Relaxed surfaces of ZnAlNOF6 (C2/m)

Miller indices refer to the conventional cell with roughly a = 12.3 Å, b = 7.0 Å, c = 7.3 Å, beta = 126.1°. A slab's termination, or an adsorbate's site, needn't be the most stable one. Unless it was free, the lattice is the bulk crystal's, which may come from another functional.

A (20-1) slab (8 Al, 48 F, 8 N, 8 O and 8 Zn atoms), relaxed in r2SCAN with the first 22 atoms held:
80
Lattice="7.0729 0 0 -0.0886 12.199 0 0 0 25.6156" pbc="T T F"
F 2.005 1.227 11.63
F 3.449 3.749 11.63
F 5.497 7.327 11.63
F 6.941 9.848 11.63
F 4.957 1.211 11.964
F 1.376 7.311 11.964
N 0.576 3.72 12.074
N 4.068 9.819 12.074
O 6.756 4.231 12.411
O 3.175 10.33 12.411
Zn 3.299 2.16 12.808
Zn 6.791 8.26 12.808
O 6.915 0.09 13.205
O 3.335 6.19 13.205
N 6.023 0.601 13.541
N 2.442 6.701 13.541
F 1.641 3.11 13.651
F 5.134 9.209 13.651
F 3.15 0.572 13.985
F 4.593 3.093 13.985
F 6.642 6.672 13.985
F 1.013 9.193 13.985
O 5.293 4.989 6.477
N 3.061 8.254 7.126
N 5.297 4.999 7.571
O 3.112 9.168 7.737
F 5.423 1.061 7.784
F 1.959 7.102 7.831
Zn 6.91 0.039 7.907
F 0.072 10.396 8.024
F 1.573 0.756 8.069
F 3.519 4.457 8.119
F 4.887 6.959 8.114
F 2.384 2.678 9.554
F 6.855 6.532 9.649
F 5.754 8.872 9.574
F 4.924 3.062 9.718
F 1.282 8.982 9.725
F 3.464 0.344 9.752
Al 1.833 0.998 9.872
Zn 5.202 1.169 9.882
Al 3.476 4.105 9.88
Zn 1.676 7.054 9.86
Al 5.202 7.146 9.874
Al -0.04 10.099 9.867
F 5.775 11.399 9.851
F 0.113 1.533 9.963
F 2.049 5.15 10.136
F 1.161 11.47 10.119
F 4.602 5.475 10.211
F 3.54 7.769 10.153
F 5.488 4.946 15.404
F 6.551 2.652 15.462
F 0.969 5.271 15.479
F 1.769 11.15 15.497
Al 3.058 0.321 15.749
Al 4.889 3.275 15.741
Al 6.615 6.316 15.736
F 2.905 8.888 15.652
Zn 4.889 9.251 15.733
Al 1.185 9.423 15.744
Zn 1.342 3.367 15.756
F 4.227 11.221 15.764
F 1.736 1.438 15.891
F 5.167 7.358 15.898
F 6.627 10.076 15.863
F 4.337 1.549 16.041
F 3.236 3.888 15.967
F 0.634 7.742 16.062
F 5.204 3.462 17.501
F 6.572 5.964 17.497
F 1.445 9.664 17.547
F 2.946 0.024 17.592
Zn 3.181 10.381 17.708
F 1.059 3.318 17.784
F 4.667 9.359 17.832
O 6.979 1.253 17.878
N 4.793 5.422 18.045
N 7.03 2.166 18.49
O 4.798 5.432 19.139

A (20-1) slab (4 Al, 24 F, 4 N, 4 O and 4 Zn atoms), relaxed in r2SCAN with the first 11 atoms held:
40
Lattice="7.0284 0 0 -3.5142 6.1381 0 0 0 25.2184" pbc="T T F"
F 2.062 1.13 11.63
F 4.967 1.13 11.63
F 3.514 3.7 11.964
N 0 4.79 12.074
O 0 3.761 12.411
Zn 3.514 1.79 12.808
O 3.514 5.957 13.205
N 3.514 4.928 13.541
F 0 6.018 13.651
F 2.062 2.449 13.985
F 4.967 2.449 13.985
F 3.514 4.205 7.827
O 0 4.097 7.906
Zn 3.514 6.004 7.899
F 1.458 1.039 8.06
F 5.57 1.039 8.06
N 0 4.069 9.009
F 3.514 0.748 9.534
F 2 2.843 9.715
F 5.028 2.843 9.715
Al 1.782 1.106 9.907
Al 5.247 1.106 9.907
F -2.12 5.486 9.866
F 2.12 5.486 9.866
Zn 3.514 4.022 10.038
F 0 1.414 10.12
F -1.42 4.41 15.348
F 1.42 4.41 15.348
F 0 2.275 15.442
Al 1.76 2.672 15.771
Al 5.268 2.672 15.771
F 2.101 0.925 15.946
F 4.927 0.925 15.946
F 3.514 3.099 15.967
Zn 0 5.679 16.032
F -1.456 2.909 17.485
F 1.456 2.909 17.485
F 0 5.409 17.854
N 0 1.837 18.343
O 0 2.166 19.384

A (20-1) slab (4 Al, 24 F, 4 N, 4 O and 4 Zn atoms), relaxed in r2SCAN with the first 11 atoms held:
40
Lattice="7.0284 0 0 -3.5142 6.1381 0 0 0 25.2184" pbc="T T F"
F 2.062 1.13 11.63
F 4.967 1.13 11.63
F 3.514 3.7 11.964
N 0 4.79 12.074
O 0 3.761 12.411
Zn 3.514 1.79 12.808
O 3.514 5.957 13.205
N 3.514 4.928 13.541
F 0 6.018 13.651
F 2.062 2.449 13.985
F 4.967 2.449 13.985
F 3.514 4.206 7.825
O 0 4.067 7.867
Zn 3.514 6.004 7.9
F 1.458 1.041 8.059
F 5.57 1.041 8.059
N 0 4.09 8.971
F 3.514 0.748 9.534
F 2.001 2.844 9.717
F 5.028 2.844 9.717
Al 1.781 1.109 9.906
Al 5.247 1.109 9.906
F -2.123 5.489 9.866
F 2.123 5.489 9.866
Zn 3.514 4.022 10.035
F 0 1.419 10.12
F -1.418 4.41 15.347
F 1.418 4.41 15.347
F 0 2.274 15.45
Al 1.761 2.672 15.77
Al 5.268 2.672 15.77
F 2.104 0.927 15.951
F 4.924 0.927 15.951
F 3.514 3.102 15.964
Zn 0 5.678 16.034
F -1.465 2.918 17.486
F 1.465 2.918 17.486
F 0 5.382 17.857
N 0 1.905 18.39
O 0 2.29 19.411

A (001) slab (8 Al, 48 F, 8 N, 8 O and 8 Zn atoms), relaxed in r2SCAN with the first 22 atoms held:
80
Lattice="7.0451 0 0 -0.0332 12.1832 0 0 0 25.975" pbc="T T F"
F 1.935 1.263 11.816
F 3.386 3.784 11.816
F 5.441 7.354 11.816
F 6.892 9.876 11.816
O 5.314 0.996 12.054
F 0.407 3.82 12.127
O 1.775 7.088 12.054
F 3.913 9.912 12.127
N 5.834 4.752 12.838
N 2.294 10.844 12.838
Zn 2.06 2.869 12.987
Zn 5.566 8.961 12.987
N 5.331 0.986 13.137
N 1.792 7.078 13.137
F 3.713 1.918 13.848
F 0.174 8.009 13.848
O 5.851 4.742 13.921
O 2.312 10.833 13.921
F 0.734 1.954 14.159
F 2.185 4.475 14.159
F 4.24 8.046 14.159
F 5.691 10.567 14.159
N 2.248 9.064 7.24
N 0.083 12.167 7.487
O 2.212 8.11 7.788
F 7.012 3.936 7.943
O 6.32 0.42 8.025
F 3.416 10.136 7.976
Zn 5.542 4.984 8.058
F 3.806 4.272 8.246
F 5.219 6.82 8.197
F 1.818 0.594 8.292
F 0.431 10.24 8.288
F 2.979 2.351 9.735
F 6.616 8.335 9.763
F 5.538 10.687 9.83
F 0.44 1.954 9.92
F 1.93 4.687 9.935
F 4.02 8.223 9.903
Al 1.896 0.919 10.047
Zn 0.199 3.853 10.036
Al 3.553 4.023 10.047
F 6.587 5.81 10.01
Al 5.339 7.109 10.041
Al 0.138 10.051 10.046
Zn 3.646 10.152 10.002
F 5.261 3.481 10.126
F 4.14 5.744 10.315
F 1.792 9.451 10.306
F 3.274 12.053 10.281
F 0.717 11.737 10.377
F 6.908 0.092 15.598
F 5.834 2.379 15.669
F 3.486 6.086 15.66
F 4.318 11.96 15.694
F 2.365 8.349 15.849
Al 0.443 1.779 15.929
Al 2.287 4.721 15.934
Al 4.073 7.807 15.928
Zn 0.382 7.977 15.939
Al 5.73 10.911 15.927
Zn 3.98 1.678 15.973
F 1.039 6.02 15.965
F 5.695 7.143 16.039
F 2.088 1.142 16.145
F 3.606 3.607 16.072
F 0.14 9.876 16.055
F 1.01 3.495 16.212
F 4.646 9.479 16.24
F 0.15 1.589 17.687
F 3.82 7.558 17.729
F 5.807 11.236 17.682
F 2.407 5.01 17.778
Zn 2.084 6.846 17.917
F 4.21 1.694 17.999
F 0.614 7.893 18.032
O 1.306 11.41 17.95
O 5.414 3.719 18.187
N 0.464 11.846 18.488
N 5.378 2.765 18.735

A (10-1) slab (6 Al, 36 F, 6 N, 6 O and 6 Zn atoms), relaxed in r2SCAN with the first 24 atoms held:
60
Lattice="7.0284 0 0 0 9.8453 0 0 0 24.8883" pbc="T T F"
F 2.06 6.177 10.639
F 4.969 6.177 10.639
F 1.453 8.616 10.61
F 5.576 8.616 10.61
Zn 0 0 11.167
Zn 3.514 4.923 11.167
F 1.453 1.229 11.724
F 5.576 1.229 11.724
F 2.06 3.668 11.694
F 4.969 3.668 11.694
N 0 6.884 12.437
O 3.514 8.493 12.655
F 3.514 1.977 12.987
Al 1.757 2.451 12.986
Al 5.271 2.451 12.986
F 0 2.925 12.986
F 3.514 5.941 12.994
F 0 8.807 12.978
O 0 6.255 13.317
N 3.514 7.865 13.536
F 2.062 3.674 14.249
F 4.967 3.674 14.249
F 1.455 1.235 14.279
F 5.574 1.235 14.279
O 3.166 1.199 6.303
F 3.21 3.697 6.441
F 0.596 1.227 6.537
N 2.582 1.844 6.958
Zn 0.027 0.03 7.831
Zn 3.492 4.961 7.787
F 4.975 6.173 8.032
F 5.592 8.677 8.049
F 2.019 6.161 8.058
F 1.484 8.645 8.065
F 7.023 6.943 9.326
Al 1.763 7.397 9.344
Al 5.268 7.401 9.337
F 3.52 7.829 9.313
F 6.974 1.138 9.407
F 3.605 3.982 9.392
O 6.849 3.835 9.516
N 6.908 3.101 10.304
Zn 7.026 9.801 14.762
Zn 3.523 4.6 15.163
F 5.567 8.443 15.196
F 1.426 8.449 15.255
F 2.114 5.763 15.963
F 4.885 5.786 15.999
N 3.792 1.449 16.275
O 0.047 3.219 16.398
F 3.498 7.801 16.373
N 0.791 2.428 16.531
F 7.011 6.87 16.52
F 6.976 0.827 16.574
F 3.569 3.218 16.645
Al 1.74 7.349 16.589
Al 5.268 7.39 16.568
O 4.242 0.977 17.151
F 5.352 8.054 18.077
F 1.712 7.79 18.177

A (021) slab (8 Al, 48 F, 8 N, 8 O and 8 Zn atoms), relaxed in r2SCAN with the first 33 atoms held:
80
Lattice="7.0729 0 0 3.1065 11.8102 0 0 0 25.8033" pbc="T T F"
F 3.372 10.23 10.992
F 5.239 0.228 11.196
O 6.845 6.579 11.159
F 5.393 11.705 11.23
F 3.431 2.322 11.523
N 6.304 1.879 11.561
Al 3.484 4.101 11.638
Al 5.038 10.006 11.638
Zn 8.574 10.006 11.638
N 7.738 6.323 11.715
F 3.537 5.88 11.753
F 4.682 8.306 12.046
O 7.197 1.623 12.117
F 8.803 7.974 12.08
F 6.703 9.781 12.284
F 4.849 3.955 12.803
F 2.28 4.025 13
Zn 3.388 7.283 13.145
F 4.496 10.541 13.291
F 8.999 10.611 13.488
F 7.145 4.784 14.007
O 3.545 1.133 14.174
F 2.094 6.26 14.245
F 5.046 6.592 14.211
F 3.238 8.686 14.538
N 6.111 8.243 14.576
N 4.438 0.877 14.73
Al 1.738 4.56 14.653
Zn 5.275 4.56 14.653
Al 3.292 10.465 14.653
F 0.238 0.434 14.767
F 5.504 2.528 15.095
F 1.383 2.861 15.061
F 5.912 4.132 6.983
F 8.235 9.532 7.427
F 5.481 10.063 7.465
Zn 6.649 5.93 7.68
F 8.442 5.461 7.757
O 3.501 11.688 7.762
F 3.468 3.788 7.896
F 6.549 7.826 8.112
N 2.236 8.096 8.307
O 3.273 8.41 8.386
N 4.351 11.502 8.41
Al 5.108 3.809 8.576
F 5.037 5.681 8.623
Al 6.808 9.572 8.574
Zn 1.706 3.699 8.707
F 5.011 2.053 8.858
F 7.101 11.293 8.906
F 1.989 1.749 9.004
F 6.853 3.821 9.206
F 8.054 9.111 9.847
F 5.579 9.46 9.94
Zn 3.616 1.011 10.065
F 4.636 4.058 10.295
F 2.077 4.293 10.52
O 6.938 7.99 15.228
F 3.399 4.347 15.317
F 4.664 10.342 15.823
F 9.119 10.366 16.012
Zn 7.185 1.758 16.218
F 8.256 5.181 16.295
F 5.808 5.047 16.53
F 5.686 0.741 17.144
F 1.759 1.031 17.179
N 2.808 3.251 17.569
F 6.888 3.093 17.658
Al 7.193 4.798 17.658
Al 8.741 10.846 17.678
Zn 5.018 10.974 17.68
F 7.013 11.072 17.921
O 3.728 3.114 18.131
F 8.711 9.221 18.242
F 5.04 9.16 18.324
O 3.551 7.253 18.429
F 3.178 11.152 18.518
F 1.682 4.486 18.574
F 6.59 5.829 18.818
N 3.577 8.191 18.985
